Relaxed crystal structures

Y4CdS7 (Cm), relaxed in r2SCANh:
{"group": "Cm", "cell": {"a": 12.688, "b": 3.827, "c": 11.559, "beta": 105.37}, "sites": [["Y", "2a", 0, 0, 0], ["Y", "2a", 0.105, 0, 0.4315], ["Y", "2a", 0.3081, 0, 0.2107], ["Y", "2a", 0.694, 0, 0.8103], ["Cd", "2a", 0.878, 0, 0.5837], ["S", "2a", 0.0359, 0, 0.783], ["S", "2a", 0.2512, 0, 0.6522], ["S", "2a", 0.3401, 0, 0.9545], ["S", "2a", 0.4757, 0, 0.48], ["S", "2a", 0.6591, 0, 0.057], ["S", "2a", 0.7311, 0, 0.3589], ["S", "2a", 0.9578, 0, 0.215]]}

KYS2 (R-3m), relaxed in r2SCANh:
{"group": "R-3m", "cell": {"a": 4.041, "c": 21.932}, "sites": [["K", "3a", 0, 0, 0], ["Y", "3b", 0, 0, 0.5], ["S", "6c", 0, 0, 0.2343]]}

Mg5CdS6 (P31m), relaxed in r2SCANh:
{"group": "P31m", "cell": {"a": 7.003, "c": 6.509}, "sites": [["Cd", "1a", 0, 0, 0], ["Mg", "2b", "1/3", "2/3", 0.0007], ["Mg", "3c", 0.336, 0, 0.4988], ["S", "1a", 0, 0, 0.3923], ["S", "2b", "1/3", "2/3", 0.3775], ["S", "3c", 0.3435, 0, 0.8758]]}

Li6CdS4 (P-42m), relaxed in r2SCANh:
{"group": "P-42m", "cell": {"a": 5.791, "c": 5.699}, "sites": [["Cd", "1a", 0, 0, 0], ["Li", "1b", 0.5, 0.5, 0.5], ["Li", "1d", 0.5, 0.5, 0], ["Li", "2e", 0.5, 0, 0], ["Li", "2f", 0.5, 0, 0.5], ["S", "4n", 0.2603, 0.2603, 0.2457]]}

Mg5CdS6 (Cm), relaxed in r2SCANh:
{"group": "Cm", "cell": {"a": 6.967, "b": 12.07, "c": 6.968, "beta": 109.35}, "sites": [["Cd", "2a", 0, 0, 0], ["Mg", "4b", -0.0001, 0.3336, 0.0013], ["Mg", "2a", 0.5, 0, 0.4994], ["Mg", "4b", -0.0012, 0.1682, 0.4995], ["S", "2a", 0.1274, 0, 0.3863], ["S", "4b", 0.1249, 0.3339, 0.3744], ["S", "2a", 0.6142, 0, 0.8715], ["S", "4b", 0.1285, 0.1721, 0.8719]]}

Mg5CdS6 (R3), relaxed in r2SCANh:
{"group": "R3", "cell": {"a": 7.003, "c": 19.528}, "sites": [["Cd", "3a", 0, 0, 0], ["Mg", "3a", 0, 0, 0.3326], ["Mg", "3a", 0, 0, 0.6683], ["Mg", "9b", 0.334, -0.002, 0.1664], ["S", "3a", 0, 0, 0.1302], ["S", "3a", 0, 0, 0.4584], ["S", "3a", 0, 0, 0.7943], ["S", "9b", 0.3441, 0.0017, 0.9588]]}

YAgS2 (I41md), relaxed in r2SCANh:
{"group": "I4_1md", "cell": {"a": 5.425, "c": 11.957}, "sites": [["Y", "4a", 0, 0, 0], ["Ag", "4a", 0, 0, 0.4632], ["S", "4a", 0, 0, 0.2315], ["S", "4a", 0, 0, 0.773]]}

CdAl4S7 (C2), relaxed in r2SCANh:
{"group": "C2", "cell": {"a": 12.279, "b": 5.31, "c": 8.185, "beta": 95.48}, "sites": [["Cd", "2a", 0, 0, 0], ["Al", "4c", 0.7844, 0.4939, 0.8558], ["Al", "4c", 0.862, 0.0067, 0.5657], ["S", "2b", 0, 0.7783, 0.5], ["S", "4c", 0.9236, 0.2776, 0.7667], ["S", "4c", 0.721, 0.7496, 0.643], ["S", "4c", 0.1537, 0.7243, 0.9224]]}

Mg5CdS6 (P-3m1), relaxed in r2SCANh:
{"group": "P-3m1", "cell": {"a": 3.706, "c": 18.174}, "sites": [["Cd", "1a", 0, 0, 0], ["Mg", "2d", "2/3", "1/3", 0.1713], ["Mg", "2d", "1/3", "2/3", 0.3357], ["Mg", "1b", 0, 0, 0.5], ["S", "2d", "1/3", "2/3", 0.0901], ["S", "2c", 0, 0, 0.2535], ["S", "2d", "2/3", "1/3", 0.4178]]}

Mg5CdS6 (P3m1), relaxed in r2SCANh:
{"group": "P3m1", "cell": {"a": 4.047, "c": 19.513}, "sites": [["Cd", "1a", 0, 0, 0], ["Mg", "1b", "1/3", "2/3", 0.1689], ["Mg", "1a", 0, 0, 0.3335], ["Mg", "1b", "1/3", "2/3", 0.498], ["Mg", "1a", 0, 0, 0.6626], ["Mg", "1b", "1/3", "2/3", 0.8269], ["S", "1a", 0, 0, 0.1305], ["S", "1b", "1/3", "2/3", 0.2946], ["S", "1a", 0, 0, 0.4592], ["S", "1b", "1/3", "2/3", 0.6237], ["S", "1a", 0, 0, 0.7883], ["S", "1b", "1/3", "2/3", 0.9527]]}
